Relaxed structures: Fm-3m Cs2PbCl6(100) on Fm-3m ScN(100)

1 cell of Cs2PbCl6(100) on 5 of ScN(100), with [01-1] along [01-3]; the film is strained by −3.0% and −3.0% in the plane and +3.1% along its normal. The learned potential PET-MAD placed the film on the substrate, for up to three pairs of terminations. DFT then relaxed up to 6 Å on each side of the interface, with the rest of the substrate held and the rest of the film rigid, and the same atoms of each slab alone.

The interface (24 Cl, 8 Cs, 50 N, 4 Pb and 50 Sc atoms), relaxed in r2SCAN+rVV10:
136
Lattice="3.1844 6.3688 0 -6.3688 3.1844 0 0 0 57.6" pbc="T T F"
Sc -1.592 1.591 6.634
N -3.184 3.183 6.606
N 0 3.183 6.606
Sc -4.777 4.775 6.634
Sc -1.592 4.775 6.634
Sc 1.592 4.775 6.634
N -3.184 6.367 6.606
N 0 6.367 6.606
Sc -1.592 7.959 6.634
N -3.184 9.552 6.606
N -1.594 1.591 8.791
Sc -6.366 3.185 8.807
Sc -3.182 3.185 8.807
Sc 0.003 3.185 8.807
N -4.778 4.775 8.791
N -1.594 4.775 8.791
N 1.591 4.775 8.791
Sc -3.182 6.369 8.807
Sc 0.003 6.369 8.807
N -1.594 7.96 8.791
N 0 0 11.026
Sc -1.592 1.592 11.026
N -3.184 3.184 11.026
N 0 3.184 11.026
Sc -4.777 4.777 11.026
Sc -1.592 4.777 11.026
Sc 1.592 4.777 11.026
N -3.184 6.369 11.026
N 0 6.369 11.026
Sc -1.592 7.961 11.026
Sc 0 0 13.278
N -1.592 1.592 13.278
Sc -3.184 3.184 13.278
Sc 0 3.184 13.278
N -4.777 4.777 13.278
N -1.592 4.777 13.278
N 1.592 4.777 13.278
Sc -3.184 6.369 13.278
Sc 0 6.369 13.278
N -1.592 7.961 13.278
N 0 0 15.529
Sc -1.592 1.592 15.529
N -3.184 3.184 15.529
N 0 3.184 15.529
Sc -4.777 4.777 15.529
Sc -1.592 4.777 15.529
Sc 1.592 4.777 15.529
N -3.184 6.369 15.529
N 0 6.369 15.529
Sc -1.592 7.961 15.529
Sc 0 0 17.781
N -1.592 1.592 17.781
Sc -3.184 3.184 17.781
Sc 0 3.184 17.781
N -4.777 4.777 17.781
N -1.592 4.777 17.781
N 1.592 4.777 17.781
Sc -3.184 6.369 17.781
Sc 0 6.369 17.781
N -1.592 7.961 17.781
N 0 0 20.033
Sc -1.592 1.592 20.033
N -3.184 3.184 20.033
N 0 3.184 20.033
Sc -4.777 4.777 20.033
Sc -1.592 4.777 20.033
Sc 1.592 4.777 20.033
N -3.184 6.369 20.033
N 0 6.369 20.033
Sc -1.592 7.961 20.033
Sc 0 0 22.275
N -1.594 1.592 22.264
Sc -3.184 3.182 22.274
Sc 0.002 3.184 22.273
N -4.778 4.778 22.267
N -1.592 4.777 22.268
N 1.593 4.776 22.268
Sc -3.187 6.37 22.273
Sc -0.001 6.371 22.274
N -1.591 7.961 22.264
N 0 0 24.521
Sc -1.589 1.58 24.522
N -3.189 3.188 24.521
N -0.002 3.184 24.515
Sc -4.785 4.763 24.522
Sc -1.593 4.777 24.506
Sc 1.6 4.79 24.522
N -3.183 6.37 24.515
N 0.003 6.366 24.521
Sc -1.596 7.974 24.522
N -1.601 1.601 26.687
Sc -3.181 3.179 26.707
Sc -0.009 3.186 26.663
N -4.77 4.792 26.71
N -1.593 4.777 26.699
N 1.585 4.763 26.711
Sc -3.176 6.367 26.663
Sc -0.004 6.375 26.707
N -1.586 7.953 26.688
Sc -0.001 0.001 26.814
Cl -0.005 0.021 29.575
Cs 1.584 3.21 30.041
Pb -0.024 0.032 32.3
Cl -0.833 2.442 32.271
Cl -3.975 4.001 32.29
Cl 0.743 5.617 32.272
Cl -2.398 7.175 32.291
Cl -0.032 0.038 34.866
Cs -3.212 1.629 34.951
Cs 1.562 3.221 34.985
Cl -1.62 4.814 35.063
Cl -0.799 2.426 37.627
Cl -4.011 3.99 37.627
Pb -1.621 4.814 37.627
Cl 0.768 5.636 37.63
Cl -2.442 7.202 37.627
Cl -1.621 4.814 40.193
Cs -3.214 1.631 40.301
Cs 1.562 3.221 40.3
Cl -0.029 0.037 40.41
Pb -0.029 0.038 42.974
Cl -0.85 2.425 42.974
Cl -4.008 4.044 42.977
Cl 0.766 5.583 42.974
Cl -2.392 7.203 42.974
Cl -0.031 0.033 45.534
Cs -3.214 1.623 45.641
Cs 1.565 3.218 45.681
Cl -1.619 4.807 45.818
Cl -0.819 2.414 48.358
Cl -4.012 3.992 48.352
Pb -1.622 4.806 48.377
Cl 0.767 5.619 48.356
Cl -2.429 7.195 48.359
Cs -3.216 1.62 50.703
Cl -1.626 4.804 50.958

The strained slab of Fm-3m Cs2PbCl6(100) alone (24 Cl, 8 Cs and 4 Pb atoms), relaxed in r2SCAN+rVV10:
36
Lattice="3.1844 6.3688 0 -6.3688 3.1844 0 0 0 34.56" pbc="T T F"
Cl -6.329 3.186 6.624
Cs -4.716 6.361 6.904
Pb -0.019 0.032 9.206
Cl -0.809 2.433 9.209
Cl 0.77 5.595 9.209
Cl -3.986 4.013 9.279
Cl -2.403 7.185 9.281
Cl -0.048 0.048 11.776
Cs -3.215 1.634 11.909
Cs 1.558 3.226 11.945
Cl -1.622 4.819 12.044
Cl -0.804 2.435 14.606
Cl -4.016 3.999 14.606
Pb -1.626 4.823 14.606
Cl 0.763 5.645 14.609
Cl -2.447 7.211 14.606
Cl -1.626 4.823 17.172
Cs -3.219 1.639 17.28
Cs 1.557 3.23 17.279
Cl -0.033 0.046 17.39
Pb -0.034 0.047 19.953
Cl -0.855 2.434 19.953
Cl -4.013 4.052 19.956
Cl 0.761 5.591 19.953
Cl -2.396 7.211 19.953
Cl -0.036 0.042 22.513
Cs -3.219 1.631 22.62
Cs 1.56 3.226 22.659
Cl -1.624 4.816 22.797
Cl -0.824 2.423 25.337
Cl -4.017 4.001 25.331
Cl 0.762 5.627 25.334
Cl -2.434 7.204 25.338
Pb -1.626 4.814 25.356
Cs -3.221 1.629 27.682
Cl -1.631 4.813 27.937
